Relaxed structures from a DFT study of an adatom of Sc on free-standing monolayer 2H-WSe2

They can include metastable forms and reference structures, such as a clean host or a free molecule. Learned potentials proposed many of the starting structures, and made any amorphous part.

A slab (ScSe72W36, net moment 3 μB), relaxed in HSE06:
109
Lattice="19.7233 0 0 -9.8616 17.0809 0 0 0 19" pbc="T T F"
Se 0 1.885 6.928
Se 3.288 1.898 6.895
Se 6.573 1.899 6.895
Se 9.862 1.898 6.891
Se 13.151 1.899 6.895
Se 16.435 1.898 6.895
Se -1.644 4.74 6.9
Se 1.645 4.74 6.9
Se 4.931 4.742 6.895
Se 8.219 4.745 6.89
Se 11.505 4.745 6.89
Se 14.793 4.742 6.895
Se -3.287 7.591 6.892
Se 0 7.586 6.897
Se 3.287 7.591 6.892
Se 6.575 7.591 6.891
Se 9.862 7.591 6.89
Se 13.149 7.591 6.891
Se -4.931 10.439 6.893
Se -1.643 10.438 6.893
Se 1.644 10.438 6.893
Se 4.932 10.439 6.893
Se 8.221 10.439 6.895
Se 11.503 10.439 6.895
Se -6.578 13.286 6.901
Se -3.291 13.287 6.897
Se 0 13.285 6.893
Se 3.292 13.288 6.897
Se 6.579 13.286 6.901
Se 9.862 13.284 6.896
Se -8.229 16.138 6.928
Se -4.934 16.134 6.9
Se -1.644 16.132 6.893
Se 1.645 16.132 6.893
Se 4.935 16.134 6.901
Se 8.23 16.138 6.928
W 0 0 8.603
W 3.295 0.015 8.568
W 6.578 0.001 8.556
W 9.862 0 8.553
W 13.145 0.001 8.557
W 16.429 0.016 8.568
W 1.661 2.846 8.567
W 4.931 2.846 8.559
W 8.22 2.848 8.553
W 11.504 2.848 8.553
W 14.793 2.846 8.56
W 18.062 2.845 8.568
W -3.29 5.696 8.556
W 0 5.689 8.562
W 3.291 5.696 8.556
W 6.577 5.694 8.553
W 9.862 5.693 8.552
W 13.147 5.694 8.553
W -4.931 8.54 8.553
W -1.644 8.54 8.555
W 1.644 8.541 8.555
W 4.932 8.54 8.553
W 8.219 8.538 8.553
W 11.505 8.538 8.553
W -6.574 11.383 8.557
W -3.287 11.386 8.555
W 0 11.387 8.554
W 3.287 11.386 8.555
W 6.574 11.383 8.557
W 9.862 11.387 8.56
W -4.934 14.236 8.562
W -1.643 14.234 8.555
W 1.643 14.234 8.555
W 4.935 14.236 8.562
W 8.227 14.22 8.568
W 11.497 14.22 8.568
Se 3.295 1.902 10.24
Se 6.58 1.9 10.218
Se 9.862 1.899 10.215
Se 13.144 1.9 10.218
Se 16.429 1.902 10.241
Se 4.936 4.748 10.218
Se 8.22 4.745 10.215
Se 11.504 4.745 10.215
Se 14.788 4.748 10.218
Se -1.652 4.754 10.224
Se 1.652 4.754 10.224
Se -3.288 7.594 10.216
Se 0 7.593 10.217
Se 3.289 7.594 10.216
Se 6.576 7.591 10.215
Se 9.862 7.589 10.215
Se 13.148 7.591 10.215
Se -4.929 10.435 10.217
Se -1.643 10.438 10.216
Se 1.643 10.438 10.216
Se 4.93 10.435 10.217
Se 8.218 10.432 10.218
Se 11.506 10.432 10.218
Se -6.569 13.273 10.224
Se -3.285 13.284 10.217
Se 0 13.284 10.216
Se 3.286 13.284 10.217
Se 6.57 13.273 10.225
Se 9.862 13.276 10.241
Se -4.918 16.134 10.224
Se -1.64 16.132 10.216
Se 1.641 16.132 10.217
Se 4.919 16.134 10.224
Se 0 1.934 10.261
Se -8.186 16.114 10.259
Se 8.187 16.114 10.26
Sc -0.001 0.001 12.11

A slab (ScSe72W36, net moment 1 μB), relaxed in HSE06:
109
Lattice="19.7233 0 0 -9.8616 17.0809 0 0 0 19" pbc="T T F"
Se 0 1.872 6.917
Se 3.291 1.899 6.866
Se 6.572 1.899 6.862
Se 9.862 1.897 6.851
Se 13.151 1.9 6.862
Se 16.432 1.899 6.866
Se -1.643 4.728 6.88
Se 1.642 4.728 6.88
Se 4.932 4.742 6.861
Se 8.218 4.744 6.851
Se 11.505 4.744 6.851
Se 14.792 4.742 6.861
Se -3.286 7.589 6.857
Se 0 7.585 6.86
Se 3.286 7.589 6.857
Se 6.574 7.591 6.852
Se 9.862 7.59 6.851
Se 13.149 7.591 6.852
Se -4.932 10.44 6.858
Se -1.645 10.438 6.857
Se 1.645 10.438 6.857
Se 4.932 10.44 6.858
Se 8.221 10.438 6.863
Se 11.502 10.438 6.864
Se -6.587 13.291 6.878
Se -3.295 13.29 6.862
Se 0 13.286 6.857
Se 3.295 13.29 6.862
Se 6.587 13.291 6.878
Se 9.862 13.284 6.875
Se -8.244 16.141 6.922
Se -4.948 16.14 6.881
Se -1.646 16.132 6.857
Se 1.646 16.132 6.857
Se 4.948 16.141 6.881
Se 8.244 16.141 6.922
W 3.291 0.037 8.549
W 6.58 0.002 8.524
W 9.862 0.003 8.516
W 13.143 0.003 8.524
W 16.433 0.037 8.549
W 1.677 2.831 8.549
W 4.932 2.848 8.529
W 8.223 2.849 8.516
W 11.5 2.849 8.516
W 14.791 2.848 8.529
W 18.046 2.832 8.549
W 0 5.697 8.533
W 3.293 5.698 8.523
W 6.58 5.696 8.516
W 9.862 5.693 8.513
W 13.144 5.696 8.516
W 16.43 5.698 8.523
W -1.643 8.54 8.519
W 1.643 8.54 8.519
W 4.932 8.538 8.516
W 8.218 8.533 8.516
W 11.505 8.533 8.516
W 14.791 8.538 8.516
W -3.287 11.389 8.519
W 0 11.387 8.517
W 3.287 11.389 8.519
W 6.574 11.381 8.526
W 9.862 11.384 8.531
W 13.149 11.381 8.526
W -4.934 14.232 8.535
W -1.645 14.234 8.519
W 1.644 14.234 8.519
W 4.934 14.232 8.535
W -0.001 0.005 8.615
W 8.234 14.205 8.554
W 11.489 14.205 8.554
Se 3.316 1.915 10.23
Se 6.586 1.903 10.183
Se 9.862 1.899 10.179
Se 13.137 1.903 10.183
Se 16.407 1.915 10.23
Se 0 1.96 10.243
Se 8.222 4.746 10.177
Se 11.501 4.746 10.177
Se -1.654 4.758 10.19
Se 1.654 4.758 10.189
Se 4.941 4.753 10.183
Se 14.782 4.753 10.183
Se -3.289 7.596 10.181
Se 0 7.6 10.186
Se 3.289 7.596 10.181
Se 6.575 7.59 10.179
Se 9.862 7.586 10.177
Se 13.148 7.59 10.18
Se -4.927 10.432 10.181
Se -1.642 10.439 10.179
Se 1.642 10.439 10.179
Se 4.926 10.433 10.181
Se 8.216 10.422 10.185
Se 11.507 10.422 10.185
Se -6.562 13.264 10.199
Se -3.281 13.283 10.186
Se 0 13.284 10.179
Se 3.281 13.283 10.186
Se 6.562 13.264 10.198
Se 9.862 13.251 10.228
Se -8.171 16.094 10.247
Se -4.916 16.135 10.191
Se -1.639 16.132 10.181
Se 1.638 16.132 10.181
Se 4.915 16.135 10.191
Se 8.171 16.094 10.247
Sc 0 0.038 12.149

A slab (ScSe72W36, charge -1), relaxed in r2SCAN+rVV10:
109
Lattice="19.7951 0 0 -9.8975 17.143 0 0 0 19" pbc="T T F"
Se 0.017 1.914 7.247
Se 3.293 1.899 7.199
Se 6.595 1.898 7.169
Se 9.902 1.897 7.169
Se 13.205 1.899 7.199
Se 16.48 1.914 7.246
Se 1.641 4.759 7.199
Se 4.946 4.761 7.158
Se 8.249 4.759 7.151
Se 11.551 4.761 7.158
Se 14.856 4.759 7.199
Se -3.29 7.605 7.185
Se -0.007 7.605 7.185
Se 3.291 7.62 7.169
Se 6.596 7.622 7.151
Se 9.901 7.622 7.152
Se 13.206 7.62 7.169
Se -4.946 10.478 7.177
Se -1.649 10.471 7.182
Se 1.648 10.478 7.177
Se 4.945 10.484 7.17
Se 8.249 10.481 7.159
Se 11.552 10.484 7.17
Se -6.606 13.348 7.185
Se -3.304 13.337 7.183
Se 0.005 13.337 7.182
Se 3.308 13.348 7.185
Se 6.597 13.344 7.2
Se 9.9 13.344 7.201
Se -4.965 16.191 7.185
Se -1.649 16.188 7.177
Se 1.667 16.191 7.185
Se 8.248 16.171 7.245
Se -1.649 4.673 7.289
Se -8.325 16.236 7.29
Se 5.027 16.236 7.29
W 4.959 2.866 8.838
W 8.249 2.859 8.822
W 11.538 2.866 8.838
W 3.312 5.719 8.838
W 6.603 5.717 8.816
W 9.895 5.717 8.816
W 13.185 5.719 8.838
W -4.941 8.573 8.842
W 1.643 8.573 8.842
W 4.95 8.572 8.823
W 8.249 8.568 8.817
W 11.547 8.572 8.823
W -6.593 11.435 8.842
W -3.298 11.429 8.843
W 0 11.429 8.843
W 3.295 11.435 8.842
W 6.602 11.417 8.839
W 9.895 11.417 8.839
W -1.649 14.286 8.843
W -3.301 17.137 8.842
W 0.003 17.137 8.842
W 3.325 0.013 8.875
W 13.172 0.013 8.875
W 16.631 0.077 8.94
W 19.661 0.075 8.94
W 18.145 2.704 8.94
W 1.698 2.885 8.889
W 14.799 2.884 8.89
W 0.024 5.73 8.874
W 16.474 5.73 8.874
W -1.649 8.568 8.853
W 8.248 14.233 8.892
W -4.951 14.288 8.853
W 1.653 14.288 8.853
W 4.947 14.259 8.875
W 11.55 14.259 8.875
Se 3.36 1.911 10.535
Se 6.612 1.909 10.495
Se 9.885 1.909 10.495
Se 13.137 1.91 10.535
Se -1.649 4.736 10.513
Se 1.685 4.811 10.534
Se 4.97 4.774 10.498
Se 8.249 4.766 10.481
Se 11.527 4.774 10.499
Se 14.813 4.811 10.535
Se -3.3 7.636 10.529
Se 0.002 7.636 10.529
Se 3.31 7.629 10.495
Se 6.602 7.618 10.481
Se 9.895 7.618 10.481
Se 13.187 7.629 10.496
Se -4.948 10.477 10.506
Se -1.649 10.48 10.509
Se 1.65 10.477 10.506
Se 4.946 10.463 10.496
Se 8.249 10.453 10.499
Se 11.551 10.463 10.496
Se -6.584 13.325 10.53
Se -3.296 13.332 10.509
Se -0.002 13.332 10.509
Se 3.286 13.325 10.529
Se 6.573 13.28 10.536
Se 9.924 13.28 10.535
Se -8.27 16.205 10.513
Se -4.933 16.184 10.529
Se -1.649 16.191 10.506
Se 1.635 16.184 10.529
Se 4.973 16.205 10.513
Se 0.209 2.025 10.759
Se 16.288 2.025 10.759
Se 8.248 15.951 10.76
Sc 18.146 0.954 11.849

A slab (ScSe72W36, charge -1, net moment 4 μB), relaxed in r2SCAN+rVV10:
109
Lattice="19.7951 0 0 -9.8975 17.143 0 0 0 19" pbc="T T F"
Se 0.001 1.898 6.932
Se 3.301 1.906 6.899
Se 6.597 1.906 6.901
Se 9.898 1.904 6.896
Se 13.199 1.906 6.9
Se 16.495 1.906 6.899
Se -1.65 4.762 6.903
Se 1.651 4.762 6.903
Se 4.949 4.759 6.901
Se 8.249 4.762 6.896
Se 11.547 4.762 6.896
Se 14.847 4.759 6.9
Se -3.299 7.619 6.899
Se 0.001 7.614 6.902
Se 3.3 7.619 6.899
Se 6.599 7.619 6.895
Se 9.898 7.618 6.896
Se 13.197 7.619 6.895
Se -4.948 10.476 6.899
Se -1.649 10.476 6.898
Se 1.65 10.476 6.899
Se 4.949 10.476 6.899
Se 8.251 10.477 6.9
Se 11.545 10.477 6.9
Se -6.598 13.332 6.903
Se -3.303 13.336 6.902
Se 0.001 13.333 6.899
Se 3.304 13.336 6.902
Se 6.6 13.333 6.903
Se 9.898 13.331 6.899
Se -8.253 16.194 6.932
Se -4.947 16.191 6.903
Se -1.649 16.191 6.899
Se 1.65 16.191 6.899
Se 4.948 16.192 6.904
Se 8.254 16.194 6.931
W 0 -0.001 8.595
W 3.315 0.014 8.572
W 6.602 0.001 8.563
W 9.898 0.002 8.56
W 13.193 0.002 8.563
W 16.482 0.014 8.573
W 1.67 2.863 8.572
W 4.948 2.856 8.566
W 8.251 2.858 8.56
W 11.545 2.857 8.559
W 14.847 2.857 8.565
W 18.126 2.863 8.573
W -3.302 5.716 8.563
W 0 5.711 8.568
W 3.303 5.716 8.563
W 6.601 5.716 8.559
W 9.898 5.714 8.558
W 13.196 5.716 8.559
W -1.648 8.572 8.562
W 1.649 8.572 8.562
W 4.952 8.57 8.56
W 8.247 8.569 8.559
W 11.549 8.569 8.559
W 14.845 8.57 8.56
W -6.597 11.424 8.563
W -3.298 11.429 8.561
W 0 11.428 8.561
W 3.299 11.429 8.561
W 6.598 11.425 8.563
W 9.898 11.43 8.565
W -4.951 14.287 8.567
W -1.65 14.285 8.561
W 1.651 14.285 8.562
W 4.952 14.287 8.567
W 8.253 14.266 8.573
W 11.543 14.265 8.572
Se 3.308 1.91 10.245
Se 6.603 1.907 10.225
Se 9.898 1.905 10.223
Se 13.193 1.907 10.225
Se 16.487 1.91 10.245
Se -1.657 4.774 10.233
Se 1.658 4.774 10.233
Se 4.954 4.764 10.225
Se 8.25 4.763 10.221
Se 11.546 4.763 10.221
Se 14.842 4.764 10.225
Se -3.301 7.622 10.223
Se 0.001 7.62 10.225
Se 3.302 7.622 10.223
Se 6.599 7.619 10.223
Se 9.898 7.617 10.221
Se 13.196 7.619 10.223
Se -4.946 10.473 10.223
Se -1.648 10.477 10.224
Se 1.649 10.477 10.224
Se 4.948 10.473 10.223
Se 8.249 10.471 10.224
Se 11.548 10.471 10.225
Se -6.591 13.32 10.233
Se -3.298 13.333 10.225
Se 0.001 13.332 10.224
Se 3.299 13.333 10.225
Se 6.592 13.32 10.233
Se 9.899 13.323 10.245
Se -4.934 16.191 10.233
Se -1.646 16.191 10.223
Se 1.646 16.191 10.223
Se 4.935 16.191 10.233
Se 0 1.94 10.254
Se -8.216 16.173 10.254
Se 8.217 16.172 10.255
Sc 0 -0.002 12.105

A slab (ScSe72W36, charge -1, net moment 2 μB), relaxed in r2SCAN+rVV10:
109
Lattice="19.7951 0 0 -9.8975 17.143 0 0 0 19" pbc="T T F"
Se 3.302 1.897 7.094
Se 6.599 1.895 7.071
Se 9.898 1.895 7.071
Se 13.195 1.897 7.093
Se 1.638 4.757 7.096
Se 4.947 4.76 7.063
Se 8.248 4.759 7.052
Se 11.551 4.76 7.062
Se 14.859 4.757 7.096
Se -3.291 7.601 7.098
Se -0.007 7.601 7.098
Se 3.292 7.62 7.069
Se 6.596 7.623 7.052
Se 9.901 7.623 7.051
Se 13.205 7.62 7.069
Se -4.946 10.48 7.081
Se -1.649 10.471 7.086
Se 1.648 10.48 7.081
Se 4.944 10.484 7.069
Se 8.249 10.482 7.057
Se 11.553 10.484 7.069
Se -3.304 13.337 7.089
Se 0.005 13.336 7.089
Se 6.598 13.346 7.101
Se 9.899 13.346 7.101
Se -6.613 13.355 7.095
Se 3.314 13.355 7.094
Se -4.963 16.19 7.09
Se -1.649 16.187 7.082
Se 1.664 16.189 7.089
Se 8.249 16.172 7.115
Se -0.014 1.891 7.204
Se 16.511 1.891 7.203
Se -1.649 4.697 7.174
Se -8.323 16.246 7.202
Se 5.026 16.246 7.202
W 4.963 2.863 8.739
W 8.248 2.86 8.725
W 11.534 2.863 8.738
W 3.306 5.719 8.738
W 6.605 5.719 8.717
W 9.892 5.719 8.717
W 13.191 5.719 8.737
W -4.949 8.574 8.744
W 1.651 8.574 8.744
W 4.951 8.572 8.724
W 8.249 8.571 8.716
W 11.546 8.572 8.724
W -6.598 11.435 8.744
W -3.297 11.428 8.749
W -0.001 11.428 8.748
W 3.3 11.435 8.744
W 6.602 11.413 8.737
W 9.896 11.413 8.737
W -1.649 14.286 8.749
W -3.3 17.136 8.747
W 0.002 17.136 8.746
W 3.335 0.019 8.782
W 13.162 0.019 8.781
W 1.71 2.881 8.772
W 14.787 2.88 8.772
W 0.011 5.715 8.786
W 16.486 5.715 8.785
W -1.649 8.572 8.759
W -4.951 14.289 8.76
W 1.653 14.289 8.759
W 4.955 14.274 8.782
W 8.248 14.267 8.777
W 11.542 14.274 8.782
W 16.654 0 8.88
W 19.639 -0.001 8.88
W 18.146 2.824 8.888
Se 3.357 1.92 10.439
Se 6.614 1.91 10.4
Se 9.884 1.91 10.4
Se 13.139 1.919 10.438
Se 1.686 4.795 10.437
Se 4.969 4.774 10.395
Se 8.249 4.769 10.384
Se 11.528 4.774 10.394
Se 14.811 4.794 10.437
Se -3.306 7.636 10.428
Se 0.008 7.636 10.428
Se 3.312 7.626 10.398
Se 6.604 7.619 10.383
Se 9.893 7.619 10.383
Se 13.185 7.625 10.398
Se -4.951 10.478 10.409
Se -1.649 10.48 10.417
Se 1.653 10.478 10.409
Se 4.949 10.464 10.398
Se 8.249 10.456 10.398
Se 11.548 10.464 10.399
Se -6.592 13.326 10.429
Se -3.296 13.331 10.415
Se -0.002 13.331 10.415
Se 3.294 13.326 10.429
Se 6.585 13.283 10.432
Se 9.912 13.283 10.432
Se -8.251 16.2 10.442
Se -4.929 16.184 10.437
Se -1.649 16.191 10.412
Se 1.631 16.184 10.437
Se 4.953 16.2 10.441
Se -1.649 4.793 10.477
Se 0.152 2.008 10.601
Se 16.344 2.008 10.601
Se 8.249 15.965 10.68
Sc 18.146 0.954 11.949

A slab (ScSe72W36, charge -1), relaxed in HSE06:
109
Lattice="19.7233 0 0 -9.8616 17.0809 0 0 0 19" pbc="T T F"
Se 3.278 1.894 7.212
Se 6.57 1.891 7.179
Se 9.866 1.891 7.18
Se 13.159 1.894 7.213
Se 1.635 4.739 7.213
Se 4.928 4.743 7.169
Se 8.218 4.742 7.162
Se 11.509 4.743 7.169
Se 14.802 4.738 7.213
Se -3.279 7.575 7.194
Se -0.007 7.575 7.194
Se 3.279 7.592 7.179
Se 6.572 7.594 7.162
Se 9.865 7.594 7.163
Se 13.158 7.591 7.18
Se -4.929 10.439 7.185
Se -1.644 10.432 7.191
Se 1.642 10.44 7.185
Se 4.927 10.446 7.179
Se 8.218 10.443 7.169
Se 11.509 10.446 7.179
Se -6.585 13.3 7.193
Se -3.293 13.289 7.191
Se 0.006 13.289 7.191
Se 3.298 13.3 7.193
Se 6.575 13.297 7.213
Se 9.861 13.297 7.213
Se -4.949 16.134 7.194
Se -1.643 16.13 7.185
Se 1.662 16.134 7.194
Se 0.016 1.908 7.256
Se 16.42 1.907 7.255
Se -1.643 4.651 7.301
Se 8.218 16.112 7.253
Se -8.299 16.18 7.3
Se 5.012 16.18 7.3
W 8.218 2.848 8.829
W 4.941 2.857 8.846
W 11.495 2.857 8.846
W 3.301 5.698 8.846
W 6.578 5.696 8.824
W 9.859 5.696 8.824
W 13.136 5.698 8.846
W -4.924 8.542 8.847
W 1.637 8.542 8.847
W 4.931 8.541 8.829
W 8.218 8.538 8.824
W 11.505 8.541 8.829
W -6.57 11.393 8.847
W -3.287 11.388 8.847
W 0 11.387 8.847
W 3.283 11.393 8.847
W 6.578 11.374 8.845
W 9.859 11.374 8.845
W -1.644 14.235 8.847
W -3.29 17.075 8.847
W 0.003 17.074 8.847
W 3.311 0.014 8.88
W 13.125 0.014 8.881
W 16.574 0.078 8.942
W 19.585 0.078 8.942
W 18.08 2.689 8.944
W 1.687 2.872 8.902
W 14.749 2.871 8.902
W 0.024 5.707 8.881
W 16.413 5.707 8.881
W -1.643 8.536 8.857
W -4.935 14.237 8.857
W 1.648 14.237 8.857
W 4.93 14.208 8.88
W 8.218 14.186 8.902
W 11.506 14.208 8.88
Se 3.348 1.903 10.538
Se 6.588 1.901 10.498
Se 9.848 1.901 10.498
Se 13.088 1.903 10.539
Se -1.643 4.715 10.513
Se 8.218 4.749 10.484
Se 1.678 4.795 10.538
Se 4.952 4.757 10.502
Se 11.485 4.757 10.503
Se 14.758 4.795 10.538
Se -3.288 7.607 10.53
Se 0.001 7.607 10.53
Se 3.297 7.602 10.498
Se 6.578 7.59 10.484
Se 9.859 7.59 10.484
Se 13.14 7.602 10.498
Se -4.93 10.439 10.507
Se -1.643 10.442 10.509
Se 1.643 10.439 10.507
Se 4.927 10.426 10.498
Se 8.218 10.415 10.502
Se 11.509 10.426 10.498
Se 6.548 13.231 10.538
Se 9.888 13.231 10.538
Se -6.561 13.277 10.53
Se -3.285 13.284 10.508
Se -0.002 13.284 10.508
Se 3.274 13.277 10.53
Se -8.245 16.148 10.512
Se -4.917 16.125 10.53
Se -1.644 16.131 10.507
Se 1.63 16.125 10.53
Se 4.957 16.148 10.512
Se 0.217 2.024 10.782
Se 16.218 2.024 10.783
Se 8.218 15.883 10.779
Sc 18.08 0.951 11.838

A slab (ScSe72W36, charge -1, net moment 2 μB), relaxed in HSE06:
109
Lattice="19.7233 0 0 -9.8616 17.0809 0 0 0 19" pbc="T T F"
Se 3.294 1.891 7.107
Se 6.575 1.887 7.082
Se 9.861 1.887 7.082
Se 13.142 1.891 7.107
Se 1.629 4.735 7.113
Se 4.927 4.743 7.075
Se 8.218 4.742 7.062
Se 11.508 4.743 7.075
Se 14.806 4.735 7.113
Se -3.28 7.568 7.114
Se -0.008 7.568 7.114
Se 3.278 7.591 7.081
Se 6.571 7.596 7.063
Se 9.865 7.596 7.063
Se 13.158 7.591 7.081
Se -4.929 10.441 7.094
Se -1.644 10.429 7.1
Se 1.642 10.441 7.094
Se 4.925 10.448 7.082
Se 8.218 10.446 7.069
Se 11.51 10.448 7.082
Se -6.591 13.308 7.107
Se -3.293 13.287 7.102
Se 0.006 13.287 7.102
Se 3.303 13.308 7.107
Se 6.576 13.302 7.121
Se 9.859 13.302 7.121
Se -4.946 16.131 7.103
Se -1.644 16.126 7.093
Se 1.659 16.131 7.103
Se 8.218 16.107 7.108
Se -0.016 1.871 7.236
Se 16.452 1.871 7.236
Se -1.644 4.669 7.195
Se -8.302 16.193 7.229
Se 5.015 16.194 7.229
W 8.218 2.849 8.732
W 4.947 2.853 8.747
W 11.488 2.853 8.747
W 3.293 5.698 8.748
W 6.58 5.699 8.724
W 9.856 5.699 8.724
W 13.142 5.698 8.748
W 4.931 8.541 8.732
W 8.218 8.541 8.724
W 11.505 8.541 8.732
W 6.579 11.37 8.747
W 9.857 11.37 8.747
W 3.328 0.026 8.794
W 13.108 0.026 8.794
W 1.717 2.868 8.787
W 14.719 2.868 8.787
W 0.009 5.689 8.8
W 16.427 5.689 8.801
W -4.932 8.541 8.754
W -1.644 8.538 8.77
W 1.645 8.541 8.754
W -6.574 11.394 8.754
W -3.286 11.384 8.758
W -0.002 11.384 8.758
W 3.286 11.394 8.754
W -4.935 14.236 8.769
W -1.644 14.233 8.758
W 1.648 14.236 8.769
W 4.935 14.221 8.795
W 8.218 14.232 8.796
W 11.501 14.221 8.795
W -3.287 17.072 8.755
W 0 17.072 8.755
W 18.079 2.813 8.912
W 6.763 17.058 8.901
W 9.673 17.058 8.901
Se 3.355 1.915 10.449
Se 6.592 1.903 10.404
Se 9.844 1.903 10.404
Se 13.08 1.915 10.449
Se 1.683 4.776 10.447
Se 4.953 4.758 10.399
Se 8.218 4.752 10.387
Se 11.483 4.758 10.399
Se 14.752 4.776 10.447
Se -3.296 7.607 10.435
Se 0.009 7.607 10.435
Se 3.3 7.597 10.404
Se 6.579 7.592 10.386
Se 9.856 7.592 10.386
Se 13.136 7.598 10.404
Se -4.934 10.439 10.414
Se -1.644 10.441 10.423
Se 1.647 10.439 10.414
Se 4.93 10.426 10.403
Se 8.218 10.417 10.404
Se 11.506 10.426 10.403
Se 6.559 13.233 10.439
Se 9.877 13.233 10.439
Se -6.568 13.277 10.437
Se -3.285 13.281 10.42
Se -0.003 13.281 10.42
Se 3.28 13.277 10.437
Se -8.223 16.141 10.447
Se -4.91 16.125 10.444
Se -1.644 16.131 10.417
Se 1.622 16.125 10.444
Se 4.935 16.142 10.447
Se -1.644 4.776 10.493
Se 0.169 2 10.616
Se 16.267 2.001 10.616
Se 8.218 15.895 10.733
Sc 18.08 0.982 11.938

A slab (ScSe72W36, charge -2, net moment 3 μB), relaxed in r2SCAN+rVV10:
109
Lattice="19.7951 0 0 -9.8975 17.143 0 0 0 19" pbc="T T F"
Se -8.228 16.17 6.84
Se 3.298 1.877 7.005
Se 6.596 1.905 6.98
Se 9.892 1.899 6.979
Se 13.186 1.902 6.989
Se 16.473 1.916 7.002
Se 1.642 4.72 7.005
Se 4.937 4.746 6.986
Se -1.649 4.758 6.977
Se 8.243 4.761 6.98
Se 11.542 4.763 6.975
Se 14.841 4.768 6.991
Se -3.299 7.615 6.985
Se 0.002 7.6 6.995
Se 3.295 7.606 6.988
Se 6.597 7.616 6.987
Se 9.893 7.622 6.981
Se 13.196 7.624 6.981
Se -4.943 10.477 6.971
Se -1.649 10.473 6.984
Se 1.652 10.469 6.979
Se 4.955 10.479 6.989
Se 8.253 10.49 6.988
Se 11.542 10.477 6.984
Se -6.64 13.348 7.04
Se -3.313 13.338 6.984
Se -0.002 13.328 6.982
Se 3.312 13.334 6.995
Se 9.916 13.345 7.005
Se 6.621 13.351 6.996
Se -4.983 16.214 7.037
Se -1.648 16.179 6.968
Se 1.649 16.187 6.983
Se 4.948 16.188 6.975
Se -0.03 1.836 7.091
Se 8.294 16.245 7.1
W 6.643 0.013 8.647
W 8.245 2.854 8.643
W 11.533 2.862 8.643
W 6.588 5.705 8.646
W 9.898 5.713 8.641
W 13.181 5.721 8.644
W -4.946 8.579 8.644
W -1.652 8.567 8.647
W 1.651 8.57 8.649
W 4.946 8.568 8.647
W 8.248 8.579 8.647
W 11.544 8.57 8.645
W -3.303 11.428 8.646
W 0.007 11.422 8.645
W 3.294 11.421 8.648
W -1.653 14.284 8.645
W 1.645 14.282 8.645
W -0.009 17.131 8.642
W 16.402 0.042 8.677
W 1.671 2.829 8.681
W 4.969 2.852 8.66
W 14.824 2.866 8.657
W 18.066 2.908 8.678
W -3.286 5.715 8.653
W -0.013 5.692 8.663
W 3.297 5.702 8.655
W 6.606 11.435 8.655
W 9.905 11.416 8.662
W 13.205 11.384 8.651
W -4.946 14.281 8.66
W 4.961 14.301 8.661
W 8.263 14.259 8.676
W -8.293 14.425 8.686
W -9.643 17.01 8.72
W -6.749 17.101 8.678
W 3.301 17.127 8.651
Se -0.037 1.924 10.333
Se 3.319 1.891 10.35
Se 6.612 1.904 10.319
Se 9.892 1.899 10.305
Se 13.171 1.905 10.31
Se 16.446 1.932 10.345
Se 1.652 4.748 10.327
Se 4.947 4.756 10.321
Se 8.247 4.761 10.305
Se 11.539 4.763 10.309
Se 14.83 4.778 10.311
Se -3.303 7.623 10.31
Se 0.001 7.615 10.311
Se 3.298 7.614 10.312
Se 6.598 7.615 10.305
Se 9.895 7.617 10.307
Se 13.195 7.622 10.307
Se -4.938 10.47 10.322
Se -1.648 10.475 10.307
Se 1.649 10.472 10.314
Se 4.948 10.474 10.309
Se 8.248 10.475 10.321
Se 11.549 10.464 10.32
Se -6.617 13.319 10.292
Se -3.3 13.331 10.316
Se -0.002 13.328 10.307
Se 3.299 13.33 10.307
Se 6.601 13.33 10.332
Se -4.948 16.213 10.287
Se -1.641 16.179 10.321
Se 1.639 16.186 10.308
Se 8.213 16.207 10.309
Se -1.66 4.786 10.355
Se 9.905 13.321 10.352
Se 4.915 16.182 10.352
Se -8.125 16.122 10.612
Sc 19.772 0.007 12.16
